Relaxed surfaces of K2Rh3Te6 (C2/m)

Miller indices refer to the conventional cell with roughly a = 6.9 Å, b = 12.0 Å, c = 8.5 Å, beta = 105.8°. A slab's termination, or an adsorbate's site, needn't be the most stable one. Unless it was free, the lattice is the bulk crystal's, which may come from another functional.

A (24-1) slab (10 K, 15 Rh and 30 Te atoms), relaxed in r2SCAN+rVV10 with the first 21 atoms held:
55
Lattice="11.5207 0 0 -1.2894 12.739 0 0 0 27.7066" pbc="T T F"
Te 6.772 9.237 11.76
K 9.166 3.116 12.001
Te 10.293 9.728 12.231
Rh 2.052 4.51 12.364
Te 4.064 12.025 12.484
Te 7.584 12.506 12.997
Rh -0.636 7.282 13.117
Te 2.644 2.063 13.249
K 3.771 8.675 13.48
Te 6.164 2.555 13.721
Rh 8.184 10.063 13.853
Te -0.027 4.832 13.985
K 1.077 11.451 14.226
Te 3.493 5.324 14.457
Rh 6.773 0.105 14.589
Te 8.785 7.621 14.709
Te 0.784 8.101 15.223
Rh 4.085 2.877 15.343
Te 6.076 10.398 15.475
K 8.492 4.271 15.706
Te 9.596 10.889 15.947
Te 2.618 6.118 8.115
Rh 3.217 3.715 8.823
Te -0.358 8.824 8.815
Te 3.982 1.18 9.109
K 6.32 6.607 9.327
Te 8.21 11.323 9.361
Rh 0.341 6.376 9.488
K 2.912 9.882 9.49
Te 6.743 1.252 9.854
Te 0.94 3.845 10.029
Rh 8.966 8.982 10.222
K 0.86 0.168 10.513
Te 9.581 6.427 10.871
Rh 6.19 11.702 10.934
Te 4.308 4.272 11.009
Te 1.502 6.993 11.619
Rh 4.769 1.796 11.657
Rh 1.368 5.591 16.05
Te 4.635 0.394 16.088
Te 1.829 3.115 16.698
Te 8.077 0.96 16.835
Rh 10.178 8.424 16.772
K 5.277 7.219 17.194
Rh 7.402 11.144 17.485
Te 5.197 3.542 17.677
Te -0.606 6.135 17.853
Rh 5.796 1.011 18.219
K 1.936 10.244 18.217
Te 8.159 8.803 18.346
K 11.338 0.78 18.379
Te 2.155 6.207 18.598
Rh 2.92 3.672 18.883
Te 5.206 11.302 18.891
Te 3.519 1.269 19.592

A (13-1) slab (8 K, 12 Rh and 24 Te atoms), relaxed in r2SCAN+rVV10:
44
Lattice="9.2842 0 0 -4.2582 10.7049 0 0 0 28.3812" pbc="T T F"
Te 6.516 0.105 7.853
Te 0.962 7.183 8.03
Te -0.603 3.486 8.078
K 3.024 4.374 8.538
K -3.602 10.649 8.488
Rh 6.675 2.293 9.275
Rh -0.916 5.83 9.252
Rh 0.729 9.379 9.406
Te 4.582 1.115 10.54
Te 6.343 4.645 10.532
Te -1.373 8.128 10.528
Te 8.164 1.587 11.176
Te 0.593 5.163 11.154
Te 2.331 8.712 11.205
K 1.788 0.124 12.472
Rh 6.324 0.27 12.502
Rh -1.233 3.835 12.538
K 3.567 3.932 12.501
Rh 0.41 7.443 12.49
Te 6.268 2.51 14.038
Te -1.4 6.086 13.986
Te 0.306 9.642 14.04
Te 2.109 6.616 14.343
Te 3.813 10.189 14.341
Te 0.493 3.04 14.395
Rh 0.326 5.291 15.843
Rh 7.967 1.683 15.891
K 4.81 5.194 15.881
Rh 2.053 8.856 15.879
K -2.695 9.002 15.909
Te 6.046 0.414 17.176
Te -1.501 3.963 17.227
Te 0.212 7.539 17.205
Te 2.034 4.481 17.849
Te 3.794 8.011 17.841
Te 0.465 0.998 17.853
Rh 3.389 10.452 18.976
Rh 0.009 3.296 19.129
Rh 1.701 6.833 19.106
K 5.353 4.752 19.843
K -1.564 9.182 19.893
Te -0.304 5.64 20.303
Te 7.415 1.943 20.351
Te 1.861 9.021 20.528

A (13-2) slab (8 K, 12 Rh and 24 Te atoms), relaxed in r2SCAN+rVV10 with the first 14 atoms held:
44
Lattice="10.086 0 0 -2.3082 11.5986 0 0 0 27.4148" pbc="T T F"
Rh 6.971 0.382 12.311
Rh 6.197 4.252 12.306
Rh 5.437 8.112 12.317
Te 9.358 0.868 13.372
Te 8.603 4.713 13.365
Te 7.833 8.591 13.389
K 2.698 1.541 13.705
K 1.932 5.405 13.709
Te 5.357 6.078 14.043
Te 4.574 9.954 14.026
Te 6.113 2.234 14.05
Rh 8.519 2.695 15.109
Rh 7.745 6.564 15.104
Rh 6.971 10.433 15.098
K 6.207 6.107 7.124
K 6.49 0.298 7.478
Te 4.109 3.59 7.917
Te 3.425 7.847 7.884
Te 0.976 11.197 8.38
Rh 3.879 5.772 9.577
Rh 2.855 9.742 9.713
Rh 4.381 1.642 9.787
K 0.849 1.838 10.03
Te 6.817 2.335 10.53
K -0.351 8.575 10.472
Te 5.334 10.117 10.539
Te 6.216 6.261 10.594
Te 3.802 3.738 11.229
Te 3.065 7.633 11.21
Te 2.179 11.366 11.605
Te 0.908 3.193 16.039
Te 0.117 7.083 16.033
Te -0.622 10.866 16.033
Te 8.412 0.671 16.801
Te 7.682 4.534 16.809
Te 6.803 8.393 16.766
K 2.627 9.525 16.985
K 4.051 3.673 17.606
Rh 0.695 1.102 17.667
Rh -0.057 5.029 17.708
Rh -0.95 8.839 17.698
Te 0.566 3.098 19.309
Te -1.276 10.786 19.331
Te -0.568 6.92 19.359

A (100) slab (8 K, 12 Rh and 24 Te atoms), relaxed in r2SCAN+rVV10:
44
Lattice="8.4017 0 0 0 11.83 0 0 0 28.3698" pbc="T T F"
Te 0.914 1.953 7.953
Te 0.914 9.877 7.953
Te 0.655 5.915 8.083
K 6.201 3.464 8.531
K 6.201 8.366 8.531
Rh 1.959 3.939 9.263
Rh 1.959 7.891 9.263
Rh 1.89 0 9.377
Te 3.281 1.979 10.536
Te 3.364 5.915 10.484
Te 3.281 9.851 10.536
Te 0.182 0 11.204
Te 0.31 3.935 11.157
Te 0.31 7.895 11.157
Rh 1.394 1.952 12.508
K 5.493 3.842 12.497
Rh 1.411 5.915 12.497
K 5.493 7.988 12.497
Rh 1.394 9.878 12.508
Te 2.463 0 14.03
Te 2.436 3.958 14.007
Te 2.436 7.872 14.007
Te 7.883 5.915 14.34
Te 7.91 1.957 14.363
Te 7.91 9.873 14.363
Rh 0.533 0 15.873
K 4.854 2.073 15.873
Rh 0.551 3.963 15.861
Rh 0.551 7.867 15.861
K 4.854 9.757 15.873
Te 1.634 1.98 17.212
Te 1.763 5.915 17.166
Te 1.634 9.85 17.212
Te 7.065 3.936 17.833
Te 7.065 7.894 17.833
Te 6.983 0 17.886
Rh 0.054 5.915 18.993
Rh 8.387 1.976 19.107
Rh 8.387 9.854 19.107
K 4.145 2.451 19.839
K 4.145 9.379 19.839
Te 1.289 0 20.287
Te 1.03 3.962 20.417
Te 1.03 7.868 20.417

A (311) slab (12 K, 18 Rh and 36 Te atoms), relaxed in r2SCAN+rVV10 with the first 29 atoms held:
66
Lattice="11.5207 0 0 0.726 14.4917 0 0 0 29.2872" pbc="T T F"
Rh 0.636 0.753 12.369
Te 6.016 6.375 12.391
K 1.002 7.994 12.369
Te 7.524 9.628 12.36
Rh 10.136 4.067 13.02
Te 4.004 9.676 13.039
Te 5.474 12.95 13.001
Te 2.736 1.758 13.65
K 7.75 0.139 13.672
Rh 8.116 7.381 13.671
Te 1.954 12.997 13.681
Te 10.737 1.845 14.348
K 5.723 3.464 14.325
Te 0.724 5.098 14.316
Rh 6.083 10.714 14.326
Te 8.724 5.145 14.996
Te 10.195 8.419 14.958
Rh 4.063 14.028 14.977
Rh 1.316 2.851 15.628
Te 6.675 8.467 15.638
K 1.676 10.101 15.629
Te 8.183 11.72 15.606
Te 5.445 0.568 16.273
Rh 10.804 6.184 16.283
Te 4.663 11.806 16.304
K 11.17 13.426 16.282
Te 3.396 3.889 16.914
Rh 8.784 9.498 16.933
Te 1.925 0.615 16.952
K 9.887 6.257 8.2
Te 10.806 14.366 8.196
Te 8.049 3.47 8.514
Te 6.786 7.381 9.177
Rh 0.828 12.938 9.644
Te 1.98 10.655 9.732
K 8.328 11.98 9.744
Te 4.843 10.751 9.76
Rh 9.172 1.604 10.018
K 4.844 2.457 10.192
Te 2.856 14.213 10.444
Rh 7.419 5.196 10.487
Te 11.278 2.809 10.95
Rh 5.517 8.62 11.117
Te 10.801 14 11.355
Te 9.444 6.223 11.688
Rh 3.402 11.968 11.703
Te 7.937 2.982 11.856
Te 1.652 7.196 17.009
Te 11.537 4.021 17.642
Rh 6.747 12.795 17.607
Te 10.975 10.351 18.14
Rh 3.856 1.658 18.212
K 5.544 6.392 18.317
Te 9.558 7.314 18.287
Rh 2.093 5.284 18.662
Te 7.432 10.611 18.914
Rh 0.424 8.143 19.104
Te 8.841 13.625 19.15
K 3.67 10.559 19.55
Te 5.106 13.882 19.461
Rh 9.643 11.325 19.997
Te 2.809 3.167 20.147
K 0.912 0.263 20.204
Te 2.59 7.239 20.395
K 11.183 5.475 21.037
Te 11.014 9.51 21.224

A (311) slab (18 K, 27 Rh and 54 Te atoms), relaxed in r2SCAN+rVV10 with the first 26 atoms held:
99
Lattice="11.5207 0 0 0.726 14.4917 0 0 0 35.1568" pbc="T T F"
Rh 1.316 2.851 15.628
Te 6.675 8.467 15.638
K 1.676 10.101 15.629
Te 8.183 11.72 15.606
Te 5.445 0.568 16.273
Rh 10.804 6.184 16.283
Te 4.663 11.806 16.304
K 11.17 13.426 16.282
Te 3.396 3.889 16.914
Rh 8.784 9.498 16.933
Te 1.925 0.615 16.952
Te 11.396 3.937 17.594
K 6.397 5.57 17.585
Te 1.383 7.19 17.563
Rh 6.763 12.812 17.584
Rh 4.004 1.654 18.239
K 4.37 8.895 18.238
Te 10.892 10.529 18.229
Te 9.384 7.276 18.261
Rh 1.984 4.968 18.89
Te 7.372 10.576 18.909
Te 8.843 13.851 18.871
K 11.118 1.04 19.542
Te 6.104 2.659 19.519
Rh 11.484 8.282 19.541
Te 5.322 13.898 19.551
K 9.673 6.122 8.186
Te 10.658 14.298 8.346
Te 7.857 3.349 8.65
Te 6.618 7.255 9.212
Te 1.889 10.64 9.693
Te 4.743 10.688 9.681
Rh 0.713 12.901 9.785
K 8.024 12.218 9.936
Rh 9.015 1.522 10.17
K 4.677 2.447 10.318
Te 2.745 14.229 10.456
Rh 7.263 5.125 10.595
Te 11.131 2.744 11.03
Rh 5.42 8.6 11.116
Te 10.707 13.955 11.527
Te 9.347 6.145 11.7
Rh 3.314 11.954 11.651
Te 7.78 2.926 12.001
K 1.009 7.973 12.125
Te 7.464 9.585 12.334
Rh 0.575 0.729 12.451
Te 5.9 6.412 12.46
Te 5.416 12.906 12.913
Te 3.918 9.694 13.007
Rh 10.018 4.006 13.077
Te 2.713 1.773 13.606
Rh 8.102 7.393 13.671
Te 1.988 12.966 13.692
K 7.587 0.086 13.774
Te 0.655 5.062 14.243
Rh 6.072 10.695 14.288
K 5.513 3.629 14.386
Te 10.695 1.831 14.45
Te 10.201 8.402 14.927
Rh 4.081 14.027 14.957
Te 8.684 5.17 15.054
Te 4.143 5.94 20.099
Te 2.573 2.735 20.219
Rh 9.459 11.608 20.215
K 9.163 4.421 20.32
Te 2.058 9.379 20.74
Rh 6.705 0.415 20.868
Te 0.609 6.084 20.894
K 5.088 11.181 21.372
Rh 4.683 3.71 21.477
Te 10.073 9.367 21.557
Te 11.523 12.667 21.561
Rh 2.763 7.111 22.034
Te 8.063 12.687 22.219
Te 8.767 1.485 22.312
K 1.87 0.215 22.642
Te 5.236 1.485 22.762
Te 6.769 4.715 22.79
Te 5.129 8.159 22.772
Rh 0.684 10.399 22.778
Te 3.389 4.967 23.446
Rh 10.076 13.679 23.575
Te 2.891 11.276 23.961
Te 1.543 8.225 24.058
Rh 7.11 2.514 24.153
K 8.894 7.286 24.167
Rh 5.469 6.221 24.453
Te 10.839 11.449 24.795
Rh 3.908 9.062 24.902
Te 11.265 0.006 25.347
Te 7.652 0.244 25.418
K 6.973 11.422 25.397
Rh 1.529 12.208 25.838
Te 6.058 4.11 26.013
K 4.351 1.117 26.148
Te 6.002 8.106 26.243
K 3.066 6.396 26.858
Te 2.967 10.406 27.018

A (310) slab (10 K, 15 Rh and 30 Te atoms), relaxed in r2SCAN+rVV10 with the first 23 atoms held:
55
Lattice="8.4017 0 0 -0.9224 18.0467 0 0 0 27.7922" pbc="T T F"
Rh 0.511 14.026 11.742
Te 2.472 2.061 12.098
Te 7.892 4.052 12.089
K 4.712 12.085 12.101
Rh 0.511 10.156 12.458
Te 7.892 0.198 12.803
Te 1.532 16.222 12.835
Rh 0.511 6.264 13.179
K 4.712 4.335 13.537
Te 1.532 12.368 13.549
Te 6.952 14.359 13.54
Rh 0.511 2.394 13.896
Te 6.969 10.467 14.243
K 4.712 0.453 14.256
Te 1.549 8.476 14.252
Rh -0.411 16.571 14.613
Te 1.532 4.59 14.99
Te 6.969 6.613 14.957
Rh -0.411 12.678 15.334
Te 1.532 0.736 15.703
Te 6.952 2.727 15.694
K 3.79 10.75 15.691
Rh -0.411 8.809 16.05
Te 0.471 9.384 7.921
Te 0.066 5.421 8.743
K 5.537 8.269 8.969
Rh 1.309 11.524 9.021
Te 0.182 1.484 9.413
K 5.591 3.365 9.482
Rh 1.201 7.592 9.696
Te 2.346 13.853 9.717
Te 0.079 15.716 9.672
Rh 1.261 3.693 10.354
Te 2.394 9.796 10.584
Te -0.542 11.839 10.697
K 5.088 16.099 10.712
Rh 0.456 17.877 11.076
Te 2.503 5.906 11.269
Te 7.847 7.948 11.491
Te 0.655 14.886 16.301
Te 5.998 16.929 16.523
Rh 8.045 4.958 16.716
K 3.414 6.736 17.08
Te 0.642 10.996 17.095
Te 6.107 13.039 17.208
Rh 8.163 1.095 17.439
Te 0.021 7.119 18.12
Te 6.155 8.982 18.075
Rh 7.301 15.243 18.097
K 3.833 1.424 18.31
Te 0.84 3.304 18.379
Rh 7.192 11.311 18.771
K 2.964 14.566 18.823
Te 0.034 17.414 19.049
Te -0.371 13.451 19.872

A (310) slab (16 K, 24 Rh and 48 Te atoms), relaxed in r2SCAN+rVV10 with the first 24 atoms held:
88
Lattice="8.4017 0 0 -0.9224 18.0467 0 0 0 34.2553" pbc="T T F"
Te 1.532 4.59 14.99
Te 6.969 6.613 14.957
Rh -0.411 12.678 15.334
Te 1.532 0.736 15.703
Te 6.952 2.727 15.694
K 3.79 10.75 15.691
Rh -0.411 8.809 16.05
K 3.79 6.867 16.41
Te 0.627 14.89 16.407
Te 6.047 16.882 16.398
Rh 7.99 4.939 16.767
Te 0.61 11.004 17.144
Te 6.047 13.028 17.111
Rh 7.99 1.046 17.488
Te 6.03 9.142 17.849
K 2.867 17.165 17.845
Te 0.61 7.15 17.858
Rh 7.068 15.223 18.205
Te 0.627 3.258 18.561
Te 6.047 5.249 18.552
K 2.867 13.282 18.564
Rh 7.068 11.353 18.922
Te 6.047 1.395 19.266
Te -0.313 17.419 19.298
Te 0.903 9.718 8.119
Te 0.009 5.644 8.72
K 5.853 9.001 8.871
Te 1.27 13.959 9.165
Te 8.115 1.597 9.44
K 5.416 4.064 9.541
Rh 1.317 7.69 9.719
Rh 1.108 11.571 9.896
Te 7.282 15.675 10.09
Rh 1.009 3.762 10.295
K 4.234 17.736 10.273
Te 2.593 9.719 10.907
Te 7.281 11.694 11.014
Rh 0.043 17.857 10.976
Te 2.421 5.819 11.235
Te 7.834 7.898 11.443
K 4.059 13.487 11.474
Rh 0.218 13.897 11.665
Te 2.345 1.957 11.796
Te 7.792 4.079 12.196
Rh 0.434 10.132 12.45
Te 1.4 16.147 12.519
Te 7.769 0.204 12.905
Rh 0.487 6.238 13.171
K 4.564 4.288 13.532
Te 1.464 12.393 13.474
Te 6.868 14.359 13.591
Rh 0.468 2.38 13.87
K 4.52 0.206 14.217
Te 1.537 8.473 14.245
Te 6.944 10.478 14.281
Rh -0.43 16.572 14.562
Rh 7.086 7.46 19.693
K 3.059 5.779 20.039
Te -0.288 13.554 19.974
Te 5.119 15.559 20.01
Rh 7.111 3.605 20.385
K 3.015 1.697 20.723
Te -0.211 9.673 20.664
Te 5.193 11.639 20.781
Rh 6.17 17.794 21.084
Te -0.19 5.781 21.351
Te 5.256 7.885 21.737
Rh 6.222 13.9 21.805
Te 8.188 1.907 22.059
Te 5.234 4.028 22.46
Rh 6.438 10.134 22.591
K 2.598 10.545 22.781
Te 7.224 16.133 22.813
Te 5.158 0.166 23.021
Te -0.624 12.338 23.241
Rh 6.614 6.174 23.279
Te 4.064 14.313 23.349
Rh 6.57 2.223 23.96
K 2.422 6.296 23.982
Te 7.776 8.356 24.165
Rh 5.548 12.461 24.359
Rh 5.34 16.341 24.536
K 2.164 1.921 24.715
Te 7.865 4.388 24.816
Te 5.387 10.072 25.09
K 0.804 15.031 25.385
Te 7.57 0.342 25.536
Te 5.754 14.314 26.136

A (110) slab (4 K, 6 Rh and 12 Te atoms), relaxed in r2SCAN+rVV10 with the first 8 atoms held:
22
Lattice="6.8293 0 0 1.1348 8.3247 0 0 0 25.7882" pbc="T T F"
K 2.849 5.298 10.98
Te 7.391 7.871 11.62
Rh 3.981 0.904 11.933
Te 1.697 2.246 12.263
Te 3.998 7.42 13.526
Rh 0.58 0.437 13.855
Te 5.134 1.795 14.169
K 2.846 4.368 14.808
Te 6.193 0.964 7.691
Rh 3.951 1.966 8.336
Te 1.687 3.218 8.315
K 6.281 5.934 8.428
Te 2.846 0.091 9.671
Rh 0.574 1.394 10.051
Te 5.176 2.736 10.425
Te 7.349 6.929 15.363
Rh 5.122 8.272 15.737
Te 1.715 1.25 16.117
K 6.244 3.731 17.36
Te 4.008 6.448 17.473
Rh 1.744 7.7 17.452
Te 5.197 0.377 18.097
